Relaxed structures from a DFT study of the aqueous equilibrium [Ge(H3SiO4)(OH)4]⁻ ⇌ [Ge(H2SiO4)(OH)4]²⁻ + H⁺; ligand, in any protonation state: silicate

They can include metastable forms and fragments. Learned potentials proposed many of the starting structures.

A dissolved species (1 Ge, 8 H, 9 O and 1 Si atoms, charge -2, singlet), relaxed in B3LYP-D4 in a continuum of water:
19
pbc="F F F"
Ge -0.496 0.422 -0.839
O 0.607 -1.018 -0.118
Si 1.255 -0.984 1.354
O 0.045 -0.795 2.464
O 2.123 -2.329 1.754
O 2.377 0.225 1.481
O 0.614 1.71 0.061
O -1.521 -0.957 -1.666
O -1.609 0.38 0.751
O 0.676 0.592 -2.327
O -1.66 1.775 -1.533
H -0.72 -0.358 1.984
H 1.626 -3.146 1.903
H 1.969 0.996 1.009
H 0.056 2.247 0.641
H -2.205 -0.515 -2.189
H -2.372 -0.182 0.551
H 0.494 -0.15 -2.921
H -1.259 2.089 -2.357

A dissolved species (1 Ge, 6 H, 8 O and 1 Si atoms, charge -2, singlet), relaxed in B3LYP-D4 in a continuum of water:
16
pbc="F F F"
Ge -0.201 0.819 -0.906
O 0.724 -2.559 -0.159
Si 0.127 -1.641 0.986
O -0.809 -0.425 0.4
O 1.288 -0.881 1.94
O -0.767 -2.557 2.061
O 0.336 2.079 -2.204
O 0.931 1.514 0.371
O 0.477 -0.485 -1.975
O -1.916 1.444 -1.035
H 1.425 0.033 1.62
H -1.121 -2.078 2.825
H -0.093 2.931 -2.036
H 1.499 2.186 -0.036
H 0.559 -1.322 -1.443
H -2.458 0.941 -0.408

A dissolved species (1 Ge, 4 H, 7 O and 1 Si atoms, charge -2, singlet), relaxed in B3LYP-D4 in a continuum of water:
13
pbc="F F F"
Ge 1.732 -0.211 0.456
O 0.397 0.648 -0.415
Si -1.143 0.122 -0.714
O -1.378 -1.363 -0.222
O -1.309 0.395 -2.35
O -2.207 1.228 -0.048
O 3.244 -0.099 -0.322
O 1.715 0.502 2.129
O 1.063 -1.859 0.723
H -2.164 0.155 -2.735
H -2.416 1.089 0.887
H 2.362 1.221 2.204
H 0.106 -1.826 0.407

A dissolved species (1 Ge, 6 H, 8 O and 1 Si atoms, charge -2, singlet), relaxed in B3LYP-D4 in a continuum of water:
16
pbc="F F F"
Ge 0.897 -0.856 0.326
O -0.819 -0.097 0.633
Si -1.352 1.271 -0.105
O -0.352 2.487 0.094
O -1.623 0.841 -1.706
O -2.91 1.595 0.416
O 0.349 -1.249 -1.39
O 1.743 0.742 0.55
O 0.571 -2.03 1.685
O 2.546 -1.748 0.113
H -1.035 0.099 -1.948
H -2.968 2.222 1.15
H 1.064 -1.697 -1.868
H 1.069 1.47 0.463
H -0.313 -1.832 2.03
H 3.133 -1.217 -0.444

A dissolved species (1 Ge, 6 H, 8 O and 1 Si atoms, charge -2, singlet), relaxed in B3LYP-D4 in a continuum of water:
16
pbc="F F F"
Ge -1.152 -0.151 -0.184
O 0.195 1.012 0.441
Si 1.801 0.732 0.24
O 2.185 0.511 -1.285
O 2.662 1.968 0.969
O 2.162 -0.562 1.248
O -0.402 -0.298 -1.838
O -2.362 1.142 0.258
O -0.6 -1.379 1.077
O -2.615 -1.237 -0.719
H 2.924 2.684 0.372
H 1.359 -1.102 1.389
H 0.539 0.026 -1.789
H -3.25 0.823 0.036
H -1.148 -2.176 1.02
H -2.298 -1.992 -1.235

A dissolved species (1 Ge, 6 H, 8 O and 1 Si atoms, charge -2, singlet), relaxed in B3LYP-D4 in a continuum of water:
16
pbc="F F F"
Ge -0.873 -0.037 -1.021
O 0.968 0.437 -0.378
Si 1.21 0.556 1.211
O 1.233 -0.98 1.86
O 2.635 1.262 1.658
O 0.023 1.475 1.863
O -1.663 1.132 0.025
O -0.507 -1.71 -0.298
O -2.431 -0.691 -1.904
O -0.214 0.317 -2.695
H 0.66 -1.557 1.315
H 3.444 0.746 1.529
H -0.766 1.42 1.151
H -1.26 -2.294 -0.474
H -3.159 -0.694 -1.267
H 0.699 0.62 -2.575

A dissolved species with 12 outer waters (1 Ge, 32 H, 21 O and 1 Si atoms, charge -2, singlet), relaxed in B3LYP-D4 in a continuum of water:
55
pbc="F F F"
Ge -0.482 0.731 -0.728
O 1.09 -0.044 0.002
Si 1.966 0.353 1.276
O 0.98 1.006 2.434
O 2.736 -0.967 1.902
O 3.193 1.374 0.861
O 0.084 2.508 -0.488
O -0.977 -1.108 -1.032
O -1.282 0.824 1.013
O 0.431 0.819 -2.43
O -2.165 1.255 -1.518
H 0.046 1.012 2.072
H 2.128 -1.651 2.286
H 3.075 1.733 -0.059
H -0.482 2.934 0.171
H -1.811 -1.15 -1.521
H -1.897 0.094 1.217
H 0.723 -0.077 -2.659
H -2.074 1.321 -2.486
O -1.086 -2.808 0.967
H -1.221 -3.684 0.576
H -0.997 -2.174 0.187
O 5.397 -0.122 -0.307
H 4.758 0.439 0.178
H 4.881 -0.932 -0.49
O 2.831 2.042 -1.781
H 3.508 1.527 -2.247
H 1.97 1.609 -2.025
O -4.273 -0.219 -0.776
H -5.003 0.397 -0.615
H -3.509 0.353 -1.073
O -1.277 1.586 -4.327
H -0.558 1.289 -3.699
H -1.471 0.806 -4.868
O -3.376 3.552 -0.863
H -4.324 3.366 -0.932
H -2.926 2.697 -1.118
O -2.306 3.225 1.724
H -2.764 3.462 0.889
H -1.961 2.314 1.53
O 0.906 -2.756 2.805
H 0.19 -2.815 2.118
H 1.194 -3.666 2.972
O 3.495 -2.308 -0.462
H 3.241 -1.961 0.423
H 3.854 -3.192 -0.293
O 1.155 -2.466 -2.159
H 1.908 -2.371 -1.541
H 0.396 -2.01 -1.724
O -3.295 -1.195 1.645
H -2.639 -1.892 1.435
H -3.685 -0.931 0.779
O 0.471 -0.656 4.647
H 0.567 -1.491 4.146
H 0.667 0.021 3.965

A dissolved species with 12 outer waters (1 Ge, 30 H, 20 O and 1 Si atoms, charge -2, singlet), relaxed in B3LYP-D4 in a continuum of water:
52
pbc="F F F"
Ge 0.603 -0.33 0.711
O -1.134 0.377 0.467
Si -1.781 1.313 -0.69
O -1.403 2.865 -0.568
O -1.368 0.643 -2.164
O -3.444 1.149 -0.63
O 0.918 -0.108 -1.075
O 1.076 1.027 1.831
O -0.133 -1.848 1.401
O 2.279 -1.168 0.984
H -0.432 0.329 -2.076
H -3.917 1.994 -0.506
H 1.782 -0.442 -1.396
H 0.372 1.714 1.899
H -1.101 -1.771 1.583
H 3.008 -0.583 0.702
O 2.789 2.675 0.439
H 2.205 2.11 1.002
H 2.185 3.001 -0.273
O -2.027 -2.148 -2.396
H -1.85 -1.189 -2.308
H -1.324 -2.591 -1.87
O -0.617 3.266 1.929
H 0.029 3.988 1.922
H -0.918 3.175 0.975
O 2.612 -3.204 -0.69
H 3.195 -3.875 -0.306
H 2.501 -2.496 0.015
O 4.349 0.555 -0.147
H 5.251 0.715 0.166
H 3.848 1.402 0.003
O -3.779 4.048 -0.427
H -2.83 3.728 -0.467
H -3.905 4.341 0.488
O 0.986 3.535 -1.478
H 0.063 3.303 -1.146
H 0.979 4.496 -1.595
O -4.571 -1.175 0.186
H -5.434 -0.977 0.582
H -4.218 -0.299 -0.115
O -0.186 -3.562 -0.796
H 0.784 -3.569 -0.94
H -0.263 -3.02 0.022
O 3.385 -0.991 -2.227
H 3.862 -0.458 -1.553
H 3.269 -1.87 -1.805
O -2.785 -1.971 2.096
H -2.946 -2.914 2.25
H -3.446 -1.708 1.406
O 1.116 -3.972 2.567
H 1.68 -4.327 1.864
H 0.683 -3.184 2.154
